Relaxed structures: P6222 CrSi2(10-10) on Pn-3m Cu2O(110)

1 cell of CrSi2(10-10) on 1 of Cu2O(110), with [1-210] along [001]; the film is strained by −2.8% and −5.0% in the plane and +2.4% along its normal. The learned potential PET-MAD placed the film on the substrate, for up to three pairs of terminations. DFT then relaxed up to 6 Å on each side of the interface, with the rest of the substrate held and the rest of the film rigid, and the same atoms of each slab alone.

The interface (18 Cr, 32 Cu, 16 O and 36 Si atoms), relaxed in r2SCAN+rVV10:
102
Lattice="4.2398 0 0 0 5.996 0 0 0 60.48" pbc="T T F"
Cu 1.817 3.002 6.999
O 2.245 0.005 7.681
O 0.049 3.002 7.652
Cu 3.363 1.411 7.81
Cu 3.365 4.595 7.814
Cu 1.143 0.005 9.128
Cu 0.923 2.997 9.315
O 0.05 0.005 10.628
Cu 3.24 1.518 10.671
O 2.153 3.004 10.695
Cu 3.244 4.486 10.666
Cu 1.06 0 12.15
Cu 1.06 2.998 12.15
O 2.12 0 13.649
Cu 3.18 1.499 13.649
O 0 2.998 13.649
Cu 3.18 4.497 13.649
Cu 1.06 0 15.148
Cu 1.06 2.998 15.148
O 0 0 16.647
Cu 3.18 1.499 16.647
O 2.12 2.998 16.647
Cu 3.18 4.497 16.647
Cu 1.06 0 18.146
Cu 1.06 2.998 18.146
O 2.12 0 19.645
Cu 3.18 1.499 19.645
O 0 2.998 19.645
Cu 3.18 4.497 19.645
Cu 1.06 0 21.144
Cu 1.06 2.998 21.144
O 0 0 22.643
Cu 3.18 1.499 22.643
O 2.12 2.998 22.643
Cu 3.18 4.497 22.643
Cu 1.06 0 24.142
Cu 1.06 2.998 24.142
Cu 3.186 1.504 25.633
O 0 3.006 25.632
Cu 3.191 4.502 25.64
O 2.139 5.995 25.616
Cu 1.116 0.038 27.14
Cu 1.02 2.976 27.158
Cu 3.155 1.487 28.36
O 0.036 0.04 28.593
O 2.079 2.971 28.637
Cu 3.185 4.509 28.628
Cu 0.2 0.762 30.547
Cr 2.299 2.823 30.517
Si 3.323 4.772 31.122
Si 2.284 0.811 31.645
Si 0.23 2.843 31.607
Cr 1.25 4.828 32.438
Si 2.339 2.785 32.997
Si 0.207 0.832 33.108
Si 3.384 4.804 33.631
Cr 2.334 0.817 34.337
Cr 0.223 2.816 34.312
Si 1.269 4.817 34.967
Si 0.214 0.821 35.604
Si 2.34 2.815 35.583
Cr 3.394 4.809 36.252
Si 2.337 0.824 36.902
Si 0.213 2.81 36.902
Si 1.274 4.814 37.514
Cr 0.215 0.814 38.175
Cr 2.336 2.818 38.173
Si 3.394 4.815 38.831
Si 2.332 0.825 39.447
Si 0.219 2.809 39.446
Cr 1.275 4.815 40.104
Si 0.218 0.824 40.767
Si 2.333 2.81 40.767
Si 3.394 4.814 41.379
Cr 2.335 0.814 42.04
Cr 0.216 2.818 42.038
Si 1.274 4.815 42.696
Si 0.212 0.825 43.312
Si 2.339 2.809 43.312
Cr 3.395 4.815 43.97
Si 2.337 0.824 44.632
Si 0.213 2.81 44.632
Si 1.274 4.814 45.244
Cr 0.215 0.814 45.905
Cr 2.336 2.818 45.903
Si 3.394 4.815 46.561
Si 2.332 0.825 47.177
Si 0.219 2.809 47.177
Cr 1.275 4.815 47.835
Si 0.22 0.809 48.53
Si 2.34 2.817 48.477
Si 3.382 4.813 49.136
Cr 2.344 0.816 49.736
Cr 0.216 2.821 49.684
Si 1.248 4.835 50.527
Si 2.36 2.794 50.967
Si 0.233 0.946 51.16
Cr 3.377 4.799 51.673
Si 2.348 0.887 52.564
Si 4.054 2.897 52.809
Si 1.307 4.793 53.096
Cr 0.219 0.809 53.502

The strained slab of P6222 CrSi2(10-10) alone (18 Cr and 36 Si atoms), relaxed in r2SCAN+rVV10:
54
Lattice="4.2398 0 0 0 5.996 0 0 0 36" pbc="T T F"
Cr 2.295 2.82 6.507
Si 1.71 0.682 6.924
Si 3.379 4.864 6.928
Si 0.186 2.778 7.48
Cr 1.239 4.833 8.323
Si 2.336 2.61 8.844
Si 0.275 0.833 9.063
Si 3.347 4.801 9.457
Cr 0.225 2.832 10.261
Cr 2.34 0.809 10.369
Si 1.253 4.821 10.904
Si 2.34 2.836 11.509
Si 0.218 0.821 11.564
Cr 3.39 4.808 12.227
Si 2.335 0.835 12.858
Si 0.21 2.821 12.858
Si 1.272 4.825 13.47
Cr 0.213 0.825 14.132
Cr 2.333 2.829 14.13
Si 3.392 4.826 14.788
Si 2.33 0.836 15.403
Si 0.216 2.82 15.403
Cr 1.273 4.826 16.061
Si 0.215 0.835 16.723
Si 2.33 2.821 16.723
Si 3.392 4.825 17.335
Cr 2.333 0.825 17.997
Cr 0.213 2.829 17.995
Si 1.272 4.826 18.653
Si 0.21 0.836 19.269
Si 2.336 2.82 19.268
Cr 3.393 4.826 19.926
Si 2.335 0.835 20.588
Si 0.21 2.821 20.588
Si 1.272 4.825 21.2
Cr 0.213 0.825 21.862
Cr 2.333 2.829 21.86
Si 3.392 4.826 22.518
Si 2.33 0.836 23.134
Si 0.216 2.82 23.133
Cr 1.273 4.826 23.791
Si 2.338 2.828 24.433
Si 0.217 0.82 24.486
Si 3.379 4.824 25.092
Cr 0.214 2.832 25.641
Cr 2.341 0.827 25.693
Si 1.245 4.846 26.484
Si 2.357 2.805 26.923
Si 0.231 0.957 27.117
Cr 3.374 4.81 27.63
Si 2.345 0.898 28.52
Si 4.051 2.908 28.765
Si 1.305 4.804 29.053
Cr 0.216 0.821 29.459
